Relaxed point defects in Ba5Sc6O14 (Cmc21)

Each is one defect in a periodic cell, named by the atoms that it adds and removes. Nearby atoms may have rearranged, and its site needn't be the most stable one. Unless it was free, the lattice is the bulk crystal's, which may come from another functional.

Zn in place of one Sc atom (Ba20O56Sc23Zn, charge -1), loosely relaxed in r2SCAN:
100
Lattice="0 -12.1874 0 12.9332 0 0 6.4666 -6.0937 11.6644" pbc="T T T"
Ba 6.466 -5.873 0.015
Ba 12.937 -11.961 0.06
Ba 4.642 -2.105 0.516
Ba 8.297 -2.106 0.514
Ba 1.755 -8.226 0.615
Ba 11.182 -8.229 0.615
O 12.932 -5.974 1.136
O 6.469 -12.15 1.17
O 12.935 -9.877 1.503
O 6.468 -3.716 1.516
O 2.809 -12.513 1.858
O 10.127 -12.514 1.861
O 3.638 -9.48 1.946
O 9.302 -9.48 1.948
O 3.641 -6.421 1.868
O 9.299 -6.423 1.87
O 2.86 -3.394 1.946
O 10.077 -3.395 1.947
O 6.47 -7.794 1.985
O 12.936 -1.765 1.985
Sc 4.652 -7.935 2.722
Sc 8.286 -7.936 2.723
Sc 1.824 -1.853 2.716
Sc 11.114 -1.855 2.714
Sc 6.469 -11.994 3.126
Sc 3.045 -10.977 3.118
Sc 9.89 -10.977 3.119
Sc 12.934 -5.909 3.102
Sc 3.365 -4.91 3.119
Sc 9.571 -4.91 3.12
Zn 12.934 -9.755 3.411
Sc 6.469 -3.613 3.447
O 12.933 -7.764 3.67
O 6.469 -13.857 3.824
O 4.775 -11.398 4.056
O 8.162 -11.398 4.059
O 11.253 -5.326 4.079
O 14.616 -5.326 4.078
O 4.826 -4.291 4.349
O 11.29 -10.365 4.383
O 14.581 -10.36 4.383
O 8.11 -4.292 4.35
O 10.916 -13.976 4.655
O 14.952 -13.975 4.656
O 4.468 -7.863 4.663
O 8.468 -7.865 4.666
Ba 10.983 -7.734 5.464
Ba 14.887 -7.736 5.464
Ba 4.438 -13.678 5.582
Ba 8.496 -13.676 5.584
Ba 12.935 -12.327 5.762
Ba 6.467 -6.297 5.861
Ba 4.633 -10.06 6.352
Ba 8.297 -10.061 6.353
Ba 11.121 -4.023 6.366
Ba 14.748 -4.022 6.365
O 6.466 -12.212 7.008
O 12.934 -6.164 6.978
O 12.933 -14.542 7.309
O 6.464 -8.45 7.352
O 10.044 -11.857 7.716
O 15.825 -11.856 7.718
O 10.134 -8.803 7.746
O 15.732 -8.802 7.747
O 9.293 -5.745 7.714
O 16.576 -5.744 7.714
O 9.3 -14.892 7.777
O 16.569 -14.892 7.778
O 6.468 -4.405 7.847
O 12.934 -10.56 7.852
Sc 8.284 -16.432 8.58
Sc 17.585 -16.431 8.581
Sc 11.108 -10.365 8.55
Sc 14.759 -10.365 8.551
Sc 9.597 -7.292 8.906
Sc 16.271 -7.291 8.906
Sc 12.934 -6.268 8.93
Sc 9.802 -13.385 8.958
Sc 16.067 -13.385 8.96
Sc 6.467 -12.362 8.967
Sc 12.934 -14.64 9.235
Sc 6.466 -8.549 9.284
O 12.935 -16.587 9.615
O 6.467 -10.495 9.65
O 8.122 -12.984 9.936
O 17.747 -12.985 9.938
O 11.269 -6.866 9.9
O 14.6 -6.863 9.901
O 8.146 -7.905 10.148
O 17.72 -7.905 10.148
O 11.295 -13.968 10.157
O 14.572 -13.967 10.157
O 8.488 -16.486 10.519
O 17.383 -16.487 10.521
O 10.936 -10.405 10.496
O 14.93 -10.407 10.497
Ba 10.917 -16.748 11.398
Ba 14.954 -16.744 11.401
Ba 8.487 -10.691 11.412
Ba 17.379 -10.687 11.41

Zn in place of one Sc atom (Ba20O56Sc23Zn, charge +1), loosely relaxed in r2SCAN:
100
Lattice="0 -12.1874 0 12.9332 0 0 6.4666 -6.0937 11.6644" pbc="T T T"
Ba 12.899 -11.982 0.062
Ba 6.144 -6.019 0.125
Ba 1.857 -8.197 0.536
Ba 4.747 -2.143 0.506
Ba 11.195 -8.253 0.593
Ba 8.332 -1.812 0.731
O 12.906 -5.973 1.142
O 6.508 -12.059 1.195
O 6.65 -3.749 1.393
O 13.007 -9.855 1.561
O 9.324 -6.414 1.817
O 2.927 -12.524 1.877
O 10.199 -12.533 1.931
O 3.816 -6.412 1.851
O 2.917 -3.389 1.925
O 10.125 -3.384 1.893
O 3.604 -9.492 2.02
O 9.339 -9.482 1.958
O 6.481 -7.905 2.026
O 13.013 -1.718 2.042
Sc 8.322 -7.928 2.717
Sc 1.91 -1.842 2.742
Sc 4.678 -7.988 2.793
Sc 11.193 -1.896 2.751
Sc 9.866 -10.986 3.129
Sc 12.944 -5.875 3.105
Sc 3.415 -4.901 3.094
Sc 9.611 -4.9 3.073
Sc 6.475 -11.954 3.15
Sc 3.12 -11.029 3.179
Sc 6.548 -3.625 3.342
Sc 12.995 -9.71 3.486
O 6.55 -13.867 3.703
O 12.975 -7.75 3.77
O 14.637 -5.273 4.038
O 8.172 -11.405 4.084
O 11.279 -5.303 4.073
O 4.817 -11.397 4.15
O 4.899 -4.263 4.269
O 8.155 -4.29 4.304
O 11.318 -10.365 4.354
O 14.614 -10.4 4.43
O 10.956 -14.02 4.687
O 15.026 -13.906 4.688
O 4.482 -7.824 4.72
O 8.504 -7.844 4.657
Ba 4.575 -13.783 5.574
Ba 8.508 -13.694 5.565
Ba 10.952 -7.647 5.568
Ba 14.964 -7.495 5.57
Ba 12.865 -12.42 5.831
Ba 6.53 -6.252 5.87
Ba 8.218 -10.057 6.361
Ba 4.636 -10.013 6.413
Ba 11.079 -4.032 6.401
Ba 14.699 -3.91 6.36
O 6.442 -12.251 7.006
O 12.892 -6.14 7.02
O 12.886 -14.527 7.37
O 6.439 -8.401 7.382
O 10.029 -11.845 7.672
O 12.813 -10.5 7.739
O 9.18 -5.753 7.71
O 16.472 -5.677 7.746
O 9.272 -14.884 7.79
O 16.49 -14.815 7.787
O 15.815 -11.721 7.841
O 10.033 -8.791 7.775
O 15.746 -8.681 7.758
O 6.402 -4.297 7.821
Zn 14.498 -9.981 8.121
Sc 11.04 -10.344 8.546
Sc 8.218 -16.401 8.58
Sc 17.522 -16.365 8.581
Sc 9.769 -13.354 8.936
Sc 9.489 -7.281 8.936
Sc 6.429 -12.395 8.96
Sc 16.224 -7.212 8.984
Sc 12.875 -6.28 8.975
Sc 15.981 -13.385 9.087
Sc 12.85 -14.664 9.292
O 15.528 -11.294 9.29
Sc 6.376 -8.558 9.303
O 12.816 -16.602 9.649
O 6.36 -10.514 9.634
O 8.108 -12.932 9.929
O 11.188 -6.885 9.903
O 17.743 -13.093 9.953
O 14.529 -6.895 9.981
O 14.516 -14.097 10.249
O 11.211 -13.953 10.199
O 8.044 -7.913 10.186
O 17.642 -7.921 10.219
O 8.412 -16.48 10.524
O 17.349 -16.507 10.525
O 10.884 -10.433 10.5
Ba 14.87 -16.627 11.391
Ba 17.341 -10.752 11.375
Ba 8.401 -10.602 11.394
Ba 10.845 -16.815 11.461

Zn in place of one Sc atom (Ba20O56Sc23Zn, charge +3), loosely relaxed in r2SCAN:
100
Lattice="0 -12.1874 0 12.9332 0 0 6.4666 -6.0937 11.6644" pbc="T T T"
Ba 12.915 -11.989 0.079
Ba 6.105 -6.029 0.122
Ba 4.699 -2.109 0.521
Ba 1.842 -8.172 0.572
Ba 11.22 -8.233 0.624
Ba 8.321 -1.798 0.754
O 12.903 -5.933 1.138
O 6.493 -12.014 1.179
O 6.626 -3.75 1.387
O 13.019 -9.868 1.577
O 9.337 -6.415 1.826
O 2.889 -12.516 1.893
O 3.796 -6.424 1.852
O 2.909 -3.384 1.932
O 10.115 -3.375 1.891
O 10.199 -12.522 1.951
O 3.614 -9.486 2.012
O 9.344 -9.479 1.953
O 6.49 -7.904 1.988
O 13.002 -1.731 2.033
Sc 8.321 -7.928 2.693
Sc 1.893 -1.851 2.737
Sc 11.186 -1.895 2.744
Sc 4.692 -7.982 2.769
Sc 6.465 -11.922 3.148
Sc 9.863 -10.971 3.146
Sc 12.941 -5.84 3.109
Sc 3.418 -4.901 3.088
Sc 9.605 -4.886 3.076
Sc 3.106 -11.006 3.178
Sc 6.54 -3.621 3.34
Sc 12.984 -9.694 3.497
O 6.54 -13.849 3.653
O 12.959 -7.726 3.744
O 14.639 -5.263 4.04
O 4.8 -11.4 4.147
O 8.159 -11.386 4.09
O 11.277 -5.272 4.077
O 4.891 -4.252 4.27
O 8.147 -4.28 4.304
O 14.615 -10.361 4.446
O 11.309 -10.344 4.379
O 10.946 -14.012 4.694
O 15.005 -13.907 4.702
O 4.5 -7.812 4.713
O 8.495 -7.845 4.655
Ba 4.568 -13.799 5.548
Ba 10.94 -7.613 5.549
Ba 14.973 -7.503 5.525
Ba 8.488 -13.705 5.55
Ba 12.866 -12.42 5.833
Ba 6.532 -6.24 5.869
Ba 8.246 -10.063 6.379
Ba 4.66 -9.992 6.378
Ba 11.075 -4.022 6.408
Ba 14.703 -3.94 6.374
O 6.428 -12.282 6.995
O 12.908 -6.181 7.009
O 12.895 -14.531 7.363
O 6.458 -8.4 7.375
O 10 -11.845 7.699
O 15.724 -8.697 7.734
O 9.205 -5.755 7.722
O 9.255 -14.886 7.784
O 16.51 -14.841 7.788
O 15.914 -11.767 7.797
O 10.095 -8.79 7.772
O 16.474 -5.692 7.758
O 6.412 -4.322 7.815
O 12.86 -10.71 7.941
Zn 14.461 -9.934 8.132
Sc 8.223 -16.41 8.569
Sc 17.539 -16.387 8.568
Sc 11.031 -10.367 8.571
Sc 9.509 -7.295 8.942
Sc 9.751 -13.373 8.95
Sc 6.427 -12.409 8.969
Sc 16.214 -7.232 8.982
Sc 12.877 -6.291 8.985
Sc 15.999 -13.433 9.09
O 15.6 -11.307 9.153
Sc 12.847 -14.655 9.286
Sc 6.385 -8.559 9.296
O 12.842 -16.602 9.615
O 6.357 -10.522 9.611
O 8.091 -12.946 9.944
O 11.195 -6.873 9.918
O 17.734 -13.083 9.968
O 14.524 -6.919 9.983
O 14.514 -14.078 10.245
O 11.198 -13.98 10.201
O 8.057 -7.924 10.181
O 17.64 -7.928 10.202
O 8.418 -16.474 10.533
O 17.355 -16.481 10.531
O 10.85 -10.431 10.526
Ba 10.869 -16.79 11.441
Ba 14.871 -16.619 11.385
Ba 17.363 -10.736 11.391
Ba 8.385 -10.584 11.408

Zn in place of one Sc atom (Ba20O56Sc23Zn, atomic moments summing to 0.9 μB), loosely relaxed in r2SCAN:
100
Lattice="0 -12.1874 0 12.9332 0 0 6.4666 -6.0937 11.6644" pbc="T T T"
Ba 12.887 -12.022 0.049
Ba 6.463 -5.876 0.017
Ba 4.663 -2.105 0.533
Ba 8.28 -2.109 0.531
Ba 11.116 -8.159 0.574
Ba 1.802 -8.141 0.604
O 12.929 -5.965 1.108
O 6.47 -12.148 1.169
O 6.469 -3.729 1.517
O 12.904 -9.869 1.606
O 10.157 -12.519 1.839
O 2.791 -12.503 1.861
O 3.616 -9.477 1.949
O 9.316 -9.486 1.939
O 3.64 -6.431 1.862
O 9.303 -6.444 1.862
O 2.857 -3.394 1.948
O 6.471 -7.803 2
O 10.082 -3.407 1.952
O 12.935 -1.769 1.971
Sc 8.288 -7.952 2.731
Sc 4.653 -7.943 2.731
Sc 1.821 -1.854 2.719
Sc 11.118 -1.867 2.721
Sc 6.483 -12.003 3.123
Sc 3.082 -10.988 3.122
Sc 9.886 -10.997 3.095
Sc 12.939 -5.916 3.059
Sc 3.364 -4.914 3.112
Sc 9.58 -4.93 3.116
Sc 6.475 -3.621 3.447
Zn 12.998 -9.805 3.503
O 12.968 -7.845 3.528
O 6.48 -13.865 3.822
O 4.794 -11.405 4.063
O 8.181 -11.411 4.057
O 11.273 -5.375 4.068
O 14.601 -5.351 4.06
O 11.341 -10.389 4.328
O 4.826 -4.303 4.341
O 8.119 -4.316 4.343
O 14.609 -10.368 4.403
O 10.922 -13.977 4.659
O 14.949 -13.97 4.658
O 4.455 -7.862 4.672
O 8.503 -7.876 4.672
Ba 11.001 -7.752 5.451
Ba 14.9 -7.718 5.469
Ba 4.45 -13.699 5.576
Ba 8.497 -13.694 5.586
Ba 12.941 -12.383 5.796
Ba 6.472 -6.283 5.866
Ba 4.653 -10.079 6.357
Ba 8.269 -10.077 6.352
Ba 11.092 -4.032 6.371
Ba 14.755 -4.017 6.359
O 6.467 -12.226 7.011
O 12.927 -6.181 6.973
O 12.925 -14.562 7.323
O 6.465 -8.442 7.335
O 10.056 -11.845 7.7
O 15.8 -11.844 7.701
O 10.121 -8.793 7.725
O 15.747 -8.79 7.743
O 16.566 -5.729 7.735
O 9.291 -14.887 7.805
O 16.565 -14.886 7.785
O 12.93 -10.532 7.826
O 9.288 -5.718 7.766
O 6.463 -4.395 7.868
Sc 11.11 -10.348 8.539
Sc 14.75 -10.346 8.542
Sc 8.265 -16.409 8.625
Sc 17.582 -16.416 8.599
Sc 16.047 -13.369 8.943
Sc 9.591 -7.294 8.911
Sc 16.272 -7.283 8.915
Sc 12.928 -6.282 8.933
Sc 9.811 -13.364 8.954
Sc 6.466 -12.36 8.966
Sc 12.926 -14.65 9.25
Sc 6.465 -8.545 9.258
O 12.92 -16.598 9.615
O 6.461 -10.485 9.623
O 8.134 -12.95 9.942
O 17.726 -12.956 9.93
O 11.261 -6.875 9.903
O 14.598 -6.868 9.903
O 11.286 -13.97 10.166
O 14.576 -13.979 10.16
O 8.117 -7.871 10.153
O 17.75 -7.855 10.158
O 10.929 -10.395 10.485
O 14.933 -10.397 10.488
O 17.415 -16.462 10.553
O 8.405 -16.443 10.587
Ba 10.895 -16.759 11.405
Ba 14.94 -16.754 11.401
Ba 8.477 -10.619 11.387
Ba 17.384 -10.631 11.388

Zn in place of one Sc atom (Ba20O56Sc23Zn, charge +2, atomic moments summing to 0.9 μB), loosely relaxed in r2SCAN:
100
Lattice="0 -12.1874 0 12.9332 0 0 6.4666 -6.0937 11.6644" pbc="T T T"
Ba 12.906 -11.987 0.076
Ba 6.104 -6.017 0.135
Ba 4.73 -2.125 0.508
Ba 1.851 -8.18 0.557
Ba 11.215 -8.248 0.613
Ba 8.332 -1.796 0.755
O 12.889 -5.937 1.143
O 6.504 -12.034 1.185
O 6.645 -3.744 1.387
O 13.018 -9.863 1.575
O 9.341 -6.409 1.824
O 2.898 -12.516 1.877
O 10.212 -12.522 1.942
O 3.812 -6.415 1.852
O 2.921 -3.382 1.925
O 10.117 -3.377 1.908
O 3.603 -9.488 2.017
O 9.346 -9.478 1.955
O 6.489 -7.911 2.007
O 13.007 -1.745 2.027
Sc 8.325 -7.924 2.706
Sc 1.9 -1.846 2.731
Sc 4.689 -7.988 2.778
Sc 11.193 -1.893 2.756
Sc 6.475 -11.937 3.143
Sc 9.871 -10.975 3.138
Sc 12.941 -5.849 3.108
Sc 3.421 -4.894 3.087
Sc 9.607 -4.894 3.088
Sc 3.106 -11.019 3.176
Sc 6.548 -3.62 3.337
Sc 12.996 -9.696 3.498
O 6.552 -13.856 3.678
O 12.977 -7.73 3.754
O 14.641 -5.256 4.035
O 4.808 -11.401 4.135
O 8.17 -11.395 4.085
O 11.281 -5.283 4.084
O 8.148 -4.284 4.311
O 4.897 -4.249 4.267
O 11.32 -10.352 4.371
O 14.617 -10.379 4.448
O 10.955 -14.01 4.696
O 15.013 -13.902 4.69
O 4.501 -7.816 4.709
O 8.499 -7.838 4.652
Ba 4.573 -13.788 5.548
Ba 14.978 -7.481 5.535
Ba 8.502 -13.695 5.557
Ba 10.948 -7.629 5.553
Ba 12.863 -12.433 5.817
Ba 6.541 -6.246 5.864
Ba 4.654 -9.975 6.352
Ba 8.237 -10.043 6.356
Ba 11.081 -4.024 6.409
Ba 14.693 -3.921 6.371
O 6.401 -12.249 7.005
O 12.905 -6.159 7.02
O 12.901 -14.52 7.373
O 6.447 -8.401 7.375
O 9.989 -11.846 7.688
O 15.852 -11.803 7.744
O 15.744 -8.699 7.74
O 9.2 -5.753 7.714
O 16.465 -5.698 7.746
O 9.258 -14.886 7.783
O 16.519 -14.85 7.775
O 10.069 -8.792 7.77
O 6.412 -4.328 7.816
O 12.833 -10.65 7.867
Zn 14.423 -9.872 8.085
Sc 8.221 -16.409 8.573
Sc 17.538 -16.402 8.571
Sc 11.014 -10.365 8.57
Sc 9.739 -13.364 8.945
Sc 9.5 -7.29 8.934
Sc 6.413 -12.384 8.969
Sc 16.212 -7.222 8.986
Sc 12.873 -6.273 8.98
Sc 16.001 -13.465 9.08
O 15.558 -11.329 9.078
Sc 12.838 -14.653 9.294
Sc 6.372 -8.55 9.297
O 12.824 -16.592 9.642
O 6.346 -10.507 9.632
O 8.078 -12.937 9.938
O 11.187 -6.872 9.909
O 17.712 -13.058 9.965
O 14.519 -6.921 9.981
O 14.515 -14.075 10.241
O 11.192 -13.957 10.196
O 8.043 -7.908 10.176
O 17.635 -7.913 10.213
O 8.411 -16.469 10.529
O 17.347 -16.478 10.521
O 10.851 -10.426 10.516
Ba 14.865 -16.625 11.394
Ba 17.375 -10.746 11.423
Ba 8.382 -10.577 11.403
Ba 10.852 -16.803 11.458
